Relaxed surfaces of TiAl2Ge (I4/mmm)

Miller indices refer to the conventional cell with roughly a = 3.8 Å, c = 8.7 Å. A slab's termination, or an adsorbate's site, needn't be the most stable one. Unless it was free, the lattice is the bulk crystal's, which may come from another functional.

A (112) slab (14 Al, 7 Ge and 7 Ti atoms), relaxed in r2SCAN:
28
Lattice="5.1117 0 0 0 5.3307 0 0 0 28.3461" pbc="T T F"
Ge 4.843 2.665 7.019
Al 2.475 1.314 7.273
Al 2.475 4.017 7.273
Ti 4.969 0 7.445
Ge 3.564 0 9.563
Al 1.085 1.346 9.567
Ti 3.649 2.665 9.637
Al 1.085 3.985 9.567
Ti 2.308 0 11.903
Al 4.863 1.327 11.882
Ge 2.275 2.665 11.868
Al 4.863 4.003 11.882
Ge 0.942 0 14.173
Al 3.498 1.337 14.173
Ti 0.942 2.665 14.173
Al 3.498 3.994 14.173
Ti 4.688 0 16.443
Al 2.133 1.327 16.464
Ge 4.722 2.665 16.479
Al 2.133 4.003 16.464
Ti 3.347 2.665 18.709
Ge 3.432 0 18.783
Al 0.799 1.346 18.78
Al 0.799 3.985 18.78
Ti 2.027 0 20.901
Al 4.522 1.314 21.073
Al 4.522 4.017 21.073
Ge 2.153 2.665 21.327

A (110) slab (24 Al, 12 Ge and 12 Ti atoms), relaxed in r2SCAN:
48
Lattice="5.3307 0 0 0 8.7237 0 0 0 30.6922" pbc="T T F"
Al 1.333 2.181 7.501
Al 3.998 2.181 7.501
Ge 0 4.461 8.556
Ge 2.665 8.624 8.556
Ti 0 0.09 8.827
Ti 2.665 4.272 8.827
Al 1.333 6.543 9.765
Al 3.998 6.543 9.765
Al 1.333 2.181 10.096
Al 3.998 2.181 10.096
Ti 2.665 0.009 11.411
Ti 0 4.352 11.411
Ge 2.665 4.387 11.376
Ge 0 8.699 11.376
Al 1.333 6.543 12.59
Al 3.998 6.543 12.59
Al 1.333 2.181 12.728
Al 3.998 2.181 12.728
Ti 0 0.002 14.028
Ge 0 4.375 14.018
Ti 2.665 4.36 14.028
Ge 2.665 8.711 14.018
Al 1.333 6.543 15.302
Al 3.998 6.543 15.302
Al 1.333 2.181 15.39
Al 3.998 2.181 15.39
Ge 0 0.013 16.674
Ge 2.665 4.349 16.674
Ti 0 4.364 16.664
Ti 2.665 8.721 16.664
Al 1.333 6.543 17.964
Al 3.998 6.543 17.964
Al 1.333 2.181 18.102
Al 3.998 2.181 18.102
Ge 2.665 0.025 19.317
Ge 0 4.337 19.317
Ti 2.665 4.371 19.281
Ti 0 8.714 19.281
Al 1.333 6.543 20.597
Al 3.998 6.543 20.597
Al 1.333 2.181 20.927
Al 3.998 2.181 20.927
Ti 0 4.452 21.865
Ti 2.665 8.633 21.865
Ge 0 0.099 22.136
Ge 2.665 4.263 22.136
Al 1.333 6.543 23.191
Al 3.998 6.543 23.191

A (001) slab (8 Al, 4 Ge and 4 Ti atoms), relaxed in r2SCAN with the first 8 atoms held:
16
Lattice="3.7694 0 0 0 3.7694 0 0 0 29.9664" pbc="T T F"
Ti 0 0 11.712
Ge 1.885 1.885 11.712
Al 1.885 0 13.893
Al 0 1.885 13.893
Ge 0 0 16.074
Ti 1.885 1.885 16.074
Al 1.885 0 18.255
Al 0 1.885 18.255
Ge 0 0 7.103
Ti 1.885 1.885 7.374
Al 1.885 0 9.493
Al 0 1.885 9.493
Ti 0 0 20.427
Ge 1.885 1.885 20.548
Al 1.885 0 22.653
Al 0 1.885 22.653

A (114) slab (28 Al, 14 Ge and 14 Ti atoms), relaxed in r2SCAN:
56
Lattice="5.3307 0 0 0 13.7757 0 0 0 26.5152" pbc="T T F"
Al 1.343 2.576 7.241
Al 3.988 2.576 7.241
Ge 2.665 4.844 7.903
Ge 0 11.774 8.157
Ti 0 4.755 8.297
Ti 2.665 11.608 8.361
Al 1.358 0.308 8.903
Al 3.973 0.308 8.903
Al 1.292 7.164 8.966
Al 4.039 7.164 8.966
Ge 2.665 9.321 9.452
Ge 0 2.646 9.767
Ti 2.665 2.729 9.886
Ti 0 9.614 9.855
Al 1.346 5.146 10.701
Al 3.985 5.146 10.701
Al 1.337 12.036 10.709
Al 3.993 12.036 10.709
Ge 2.665 0.646 11.5
Ge 0 7.536 11.475
Ti 0 0.682 11.563
Ti 2.665 7.563 11.567
Al 1.332 3.099 12.407
Al 3.999 3.099 12.407
Al 1.345 9.981 12.387
Al 3.986 9.981 12.387
Ti 0 5.524 13.258
Ge 2.665 5.524 13.258
Ge 0 12.412 13.258
Ti 2.665 12.412 13.258
Al 1.345 1.067 14.129
Al 3.986 1.067 14.129
Al 1.332 7.95 14.108
Al 3.999 7.95 14.108
Ti 2.665 3.486 14.948
Ge 0 3.513 15.041
Ti 0 10.366 14.952
Ge 2.665 10.403 15.015
Al 1.346 5.902 15.814
Al 3.985 5.902 15.814
Al 1.337 12.789 15.806
Al 3.993 12.789 15.806
Ti 2.665 8.319 16.63
Ti 0 1.435 16.66
Ge 0 8.403 16.749
Ge 2.665 1.727 17.063
Al 1.292 3.885 17.549
Al 4.039 3.885 17.549
Al 1.358 10.741 17.612
Al 3.973 10.741 17.612
Ti 0 6.294 18.218
Ti 2.665 13.217 18.154
Ge 0 13.05 18.358
Ge 2.665 6.205 18.612
Al 1.343 8.473 19.274
Al 3.988 8.473 19.274
